Relaxed structures: Cmce BaB2Se6(001) on Fd-3m Si(100)

2 cells of BaB2Se6(001) on 6 of Si(100), with [010] along [011]; the film is strained by +2.1% and −0.2% in the plane and −0.1% along its normal. The learned potential PET-MAD placed the film on the substrate, for up to three pairs of terminations. DFT then relaxed up to 6 Å on each side of the interface, with the rest of the substrate held and the rest of the film rigid, and the same atoms of each slab alone.

The interface (16 B, 8 Ba, 12 H, 48 Se and 102 Si atoms), relaxed in r2SCAN+rVV10:
186
Lattice="7.6806 0 0 0 11.5209 0 0 0 57.6" pbc="T T F"
H 1.923 1.66 7.258
H 5.763 1.66 7.258
H 1.923 5.5 7.258
H 5.763 5.5 7.258
H 1.923 9.34 7.258
H 5.763 9.34 7.258
H 1.915 3.691 8.408
H 5.755 3.691 8.408
H 1.915 7.531 8.408
H 5.755 7.531 8.408
H 1.915 11.371 8.408
H 5.755 11.371 8.408
Si 1.92 2.223 8.632
Si 5.76 2.223 8.632
Si 1.92 6.063 8.632
Si 5.76 6.063 8.632
Si 1.92 9.904 8.632
Si 5.76 9.904 8.632
Si 3.839 1.896 9.923
Si 7.679 1.896 9.923
Si 3.839 5.736 9.923
Si 7.679 5.736 9.923
Si 3.839 9.576 9.923
Si 7.679 9.576 9.923
Si 0 3.818 11.279
Si 3.841 3.818 11.279
Si 0 7.658 11.279
Si 3.841 7.658 11.279
Si 0 11.498 11.279
Si 3.841 11.498 11.279
Si 1.92 0.002 12.635
Si 5.76 0.002 12.635
Si 1.92 3.842 12.635
Si 5.76 3.842 12.635
Si 1.92 7.683 12.635
Si 5.76 7.683 12.635
Si 1.92 1.92 13.99
Si 5.76 1.92 13.99
Si 1.92 5.76 13.99
Si 5.76 5.76 13.99
Si 1.92 9.601 13.99
Si 5.76 9.601 13.99
Si 0 1.92 15.348
Si 3.84 1.92 15.348
Si 0 5.76 15.348
Si 3.84 5.76 15.348
Si 0 9.601 15.348
Si 3.84 9.601 15.348
Si 0 0 16.705
Si 3.84 0 16.705
Si 0 3.84 16.705
Si 3.84 3.84 16.705
Si 0 7.681 16.705
Si 3.84 7.681 16.705
Si 1.92 0 18.063
Si 5.76 0 18.063
Si 1.92 3.84 18.063
Si 5.76 3.84 18.063
Si 1.92 7.681 18.063
Si 5.76 7.681 18.063
Si 1.92 1.92 19.421
Si 5.76 1.92 19.421
Si 1.92 5.76 19.421
Si 5.76 5.76 19.421
Si 1.92 9.601 19.421
Si 5.76 9.601 19.421
Si 0 1.92 20.779
Si 3.84 1.92 20.779
Si 0 5.76 20.779
Si 3.84 5.76 20.779
Si 0 9.601 20.779
Si 3.84 9.601 20.779
Si 0 0 22.136
Si 3.84 0 22.136
Si 0 3.84 22.136
Si 3.84 3.84 22.136
Si 0 7.681 22.136
Si 3.84 7.681 22.136
Si 1.92 0 23.494
Si 5.76 0 23.494
Si 1.92 3.84 23.494
Si 5.76 3.84 23.494
Si 1.92 7.681 23.494
Si 5.76 7.681 23.494
Si 1.92 1.92 24.852
Si 5.76 1.92 24.852
Si 1.92 5.76 24.852
Si 5.76 5.76 24.852
Si 1.92 9.601 24.852
Si 5.76 9.601 24.852
Si 0 1.852 26.193
Si 3.843 1.997 26.184
Si 3.843 5.795 26.179
Si 3.834 9.533 26.219
Si 0.004 9.628 26.249
Si 7.677 5.755 26.266
Si 3.842 0.016 27.396
Si 0.082 3.739 27.532
Si 3.803 3.942 27.557
Si 7.624 7.727 27.642
Si 0.022 0.007 27.674
Si 3.803 7.606 27.673
Si 5.797 3.818 28.774
Si 2.07 0.177 28.875
Si 5.65 11.514 28.887
Si 1.947 3.764 29.015
Si 1.845 7.645 29.041
Si 5.722 7.668 29.116
Si 5.054 1.961 30.011
Si 2.421 9.701 30.028
Si 6.389 5.618 30.149
Si 1.132 5.662 30.243
Si 4.859 9.674 30.207
Si 2.624 1.943 30.418
Se 6.826 1.933 31.674
Se 1.128 10.136 31.875
Se 5.299 5.11 32.112
Se 3.446 7.593 32.213
Se 4.701 11.095 32.347
Se 1.777 4.915 32.534
B 6.229 3.49 32.904
B 2.271 9.004 33.111
B 6.102 0.737 33.476
Ba 1.992 1.475 33.667
B 2.607 6.414 33.794
Se 0.07 4.134 34.105
Se 5.118 2.379 34.236
Se 3.592 10.145 34.236
Ba 5.816 7.667 34.398
Se 1.308 7.826 34.447
Se 7.193 11.207 34.716
Se 3.639 5.457 35.176
Se 2.856 0.438 37.204
Se 6.697 6.199 37.204
Se 5.03 2.839 37.677
Se 1.178 3.838 37.684
Se 1.19 8.599 37.677
Se 5.018 9.599 37.684
Ba 7.427 0.454 38.646
B 3.589 1.759 38.634
Ba 3.587 6.214 38.646
B 7.429 7.52 38.634
B 7.429 4.91 38.657
B 3.589 10.67 38.657
Se 2.163 2.843 39.603
Se 5.994 3.823 39.616
Se 6.004 8.603 39.603
Se 2.154 9.583 39.616
Se 4.316 0.471 40.093
Se 0.476 6.232 40.093
Se 0.464 0.467 42.342
Se 4.304 6.227 42.342
Se 6 2.845 42.834
Se 2.151 3.819 42.824
Se 2.16 8.605 42.834
Se 5.991 9.58 42.824
Ba 3.575 0.464 43.783
B 7.423 1.756 43.803
B 3.583 4.908 43.783
Ba 7.415 6.224 43.783
B 3.583 7.517 43.803
B 7.423 10.669 43.783
Se 1.19 2.825 44.76
Se 5.018 3.841 44.757
Se 5.031 8.586 44.76
Se 1.177 9.602 44.757
Se 6.685 0.438 45.233
Se 2.845 6.198 45.233
Se 3.051 0.43 47.461
Se 6.891 6.19 47.461
Se 4.991 2.977 48.069
Se 1.154 3.64 48.07
Se 1.15 8.737 48.069
Se 4.995 9.4 48.07
Ba 7.484 0.43 48.607
Ba 3.644 6.19 48.607
B 3.667 1.724 48.982
B 7.508 4.893 48.98
B 7.507 7.484 48.982
B 3.668 10.653 48.98
Se 2.121 2.594 49.983
Se 5.963 4.023 49.98
Se 5.961 8.354 49.983
Se 2.122 9.783 49.98
Se 4.514 0.428 50.34
Se 0.674 6.189 50.34

The strained slab of Cmce BaB2Se6(001) alone (16 B, 8 Ba and 48 Se atoms), relaxed in r2SCAN+rVV10:
72
Lattice="7.6806 0 0 0 11.5209 0 0 0 32" pbc="T T F"
Se 0.72 0.418 6.908
Se 4.56 6.178 6.908
Se 6.01 2.6 7.25
Se 2.17 8.361 7.25
Se 2.17 3.997 7.252
Se 6.011 9.758 7.252
B 7.546 1.713 8.26
B 3.706 4.885 8.262
B 3.706 7.473 8.26
B 7.547 10.646 8.262
Ba 3.685 0.42 8.606
Ba 7.525 6.18 8.606
Se 1.199 2.961 9.168
Se 5.042 3.637 9.167
Se 5.039 8.722 9.168
Se 1.202 9.398 9.167
Se 6.891 0.42 9.775
Se 3.051 6.181 9.775
Se 2.894 0.434 11.984
Se 6.734 6.195 11.984
Se 5.068 2.835 12.457
Se 1.216 3.834 12.464
Se 1.228 8.595 12.457
Se 5.056 9.595 12.464
Ba 7.465 0.45 13.426
B 3.627 1.755 13.415
B 7.467 4.906 13.438
Ba 3.624 6.21 13.426
B 7.467 7.516 13.415
B 3.626 10.666 13.438
Se 2.201 2.839 14.384
Se 6.032 3.819 14.396
Se 6.042 8.599 14.384
Se 2.192 9.579 14.396
Se 4.354 0.468 14.873
Se 0.514 6.228 14.873
Se 0.501 0.463 17.122
Se 4.342 6.223 17.122
Se 6.038 2.841 17.614
Se 2.189 3.815 17.604
Se 2.197 8.601 17.614
Se 6.029 9.576 17.604
Ba 3.612 0.46 18.563
B 7.461 1.752 18.583
B 3.621 4.904 18.564
Ba 7.453 6.22 18.563
B 3.62 7.513 18.583
B 7.461 10.665 18.564
Se 1.228 2.822 19.541
Se 5.055 3.837 19.538
Se 5.068 8.582 19.541
Se 1.215 9.598 19.538
Se 6.723 0.434 20.014
Se 2.882 6.194 20.014
Se 3.089 0.426 22.241
Se 6.929 6.186 22.241
Se 5.028 2.973 22.85
Se 1.188 8.733 22.85
Se 1.192 3.636 22.851
Se 5.032 9.397 22.851
Ba 7.522 0.426 23.388
Ba 3.681 6.186 23.388
B 3.705 1.72 23.762
B 7.546 4.889 23.761
B 7.545 7.481 23.762
B 3.706 10.649 23.761
Se 2.159 2.59 24.764
Se 6 4.019 24.76
Se 5.999 8.35 24.764
Se 2.16 9.78 24.76
Se 4.552 0.424 25.12
Se 0.712 6.185 25.12
